Relaxed structures: Cu(111) on Sr-ended SrHfO3(010) (orthorhombic perovskite structure)

The metal film is strained to fit the substrate, and the learned potential PET-MAD placed it. DFT then relaxed the substrate's upper half and the film's two nearest planes, with the rest of the film rigid.

The substrate's slab alone (12 Hf, 36 O and 12 Sr atoms), relaxed in r2SCAN+rVV10:
60
Lattice="5.7537 5.781 0 -11.5074 5.781 0 0 0 26.4843" pbc="T T F"
O -4.426 4.439 5.5
O 1.328 4.439 5.5
O -9.958 7.33 5.503
O -4.205 7.33 5.503
O 1.549 7.33 5.503
O -4.426 10.22 5.5
Hf -5.697 2.867 5.801
Hf 0.056 2.867 5.801
Hf -8.687 5.758 5.801
Hf -2.933 5.758 5.801
Hf 2.821 5.758 5.801
Hf -5.697 8.648 5.801
O -1.362 1.367 6.042
O -7.269 4.258 6.043
O -1.515 4.258 6.043
O 4.238 4.258 6.043
O -7.115 7.149 6.042
O -1.362 7.149 6.042
Sr -2.845 2.738 7.725
O -5.348 2.977 7.725
O 0.405 2.977 7.725
Sr -5.786 5.629 7.725
Sr -0.032 5.629 7.725
O -9.036 5.868 7.725
O -3.282 5.868 7.725
O 2.471 5.868 7.725
Sr -8.598 8.519 7.725
Sr -2.845 8.519 7.725
O -5.348 8.758 7.725
Sr -5.786 11.41 7.725
O -1.185 1.202 9.551
O -7.442 4.093 9.552
O -1.688 4.093 9.552
O 4.065 4.093 9.552
O -6.939 6.984 9.552
O -1.185 6.984 9.552
Hf -5.736 2.92 9.819
Hf 0.018 2.92 9.819
Hf -8.646 5.809 9.819
Hf -2.892 5.809 9.819
Hf 2.861 5.809 9.819
Hf -5.736 8.701 9.819
O 1.714 1.733 10.037
O -4.587 4.623 10.038
O 1.167 4.623 10.038
O -4.04 7.514 10.037
O 1.714 7.514 10.037
O -4.587 10.404 10.038
Sr -0.117 0.222 11.659
Sr -2.758 3.112 11.659
Sr 2.996 3.112 11.659
Sr -5.87 6.003 11.659
Sr -0.117 6.003 11.659
Sr -2.758 8.893 11.659
O -0.337 2.755 11.81
O -8.288 5.645 11.81
O -2.534 5.645 11.81
O 3.22 5.645 11.81
O -6.091 8.536 11.81
O -0.337 8.536 11.81

The strained film alone (80 Cu atoms), relaxed in r2SCAN+rVV10:
80
Lattice="5.7537 5.781 0 -11.5074 5.781 0 0 0 26.4843" pbc="T T F"
Cu -2.894 1.95 13.95
Cu -0.592 2.528 13.95
Cu 1.709 3.107 13.95
Cu -4.62 3.685 13.95
Cu -2.319 4.263 13.95
Cu -8.648 4.841 13.95
Cu -0.017 4.841 13.95
Cu -6.346 5.419 13.95
Cu 2.284 5.419 13.95
Cu -4.045 5.997 13.95
Cu 4.586 5.997 13.95
Cu -10.374 6.575 13.95
Cu -1.743 6.575 13.95
Cu -8.072 7.153 13.95
Cu 0.558 7.153 13.95
Cu -5.771 7.731 13.95
Cu -3.469 8.309 13.95
Cu -1.168 8.888 13.95
Cu -7.497 9.466 13.95
Cu -5.195 10.044 13.95
Cu -0.193 1.201 16.064
Cu -4.221 2.358 16.064
Cu -1.919 2.936 16.064
Cu 0.382 3.514 16.064
Cu -5.947 4.092 16.064
Cu 2.684 4.092 16.064
Cu -3.646 4.67 16.064
Cu -9.975 5.248 16.064
Cu -1.344 5.248 16.064
Cu -7.673 5.826 16.064
Cu 0.957 5.826 16.064
Cu -5.372 6.404 16.064
Cu 3.259 6.404 16.064
Cu -3.07 6.982 16.064
Cu -9.399 7.561 16.064
Cu -0.769 7.561 16.064
Cu -7.098 8.139 16.064
Cu -4.796 8.717 16.064
Cu -2.495 9.295 16.064
Cu -6.522 10.451 16.064
Cu -1.522 1.607 18.178
Cu 0.78 2.186 18.178
Cu -3.248 3.342 18.178
Cu -0.946 3.92 18.178
Cu -7.275 4.498 18.178
Cu 1.355 4.498 18.178
Cu -4.974 5.076 18.178
Cu 3.657 5.076 18.178
Cu -2.672 5.654 18.178
Cu -9.001 6.232 18.178
Cu -0.371 6.232 18.178
Cu -6.7 6.81 18.178
Cu 1.931 6.81 18.178
Cu -4.398 7.388 18.178
Cu -2.097 7.967 18.178
Cu -8.426 8.545 18.178
Cu 0.204 8.545 18.178
Cu -6.125 9.123 18.178
Cu -3.823 9.701 18.178
Cu -5.549 11.435 18.178
Cu -2.864 1.993 20.234
Cu -0.563 2.571 20.234
Cu 1.739 3.149 20.234
Cu -4.59 3.727 20.234
Cu -2.289 4.305 20.234
Cu -8.618 4.883 20.234
Cu 0.013 4.883 20.234
Cu -6.316 5.461 20.234
Cu 2.314 5.461 20.234
Cu -4.015 6.04 20.234
Cu 4.616 6.04 20.234
Cu -10.344 6.618 20.234
Cu -1.713 6.618 20.234
Cu -8.042 7.196 20.234
Cu 0.588 7.196 20.234
Cu -5.741 7.774 20.234
Cu -3.44 8.352 20.234
Cu -1.138 8.93 20.234
Cu -7.467 9.508 20.234
Cu -5.166 10.086 20.234
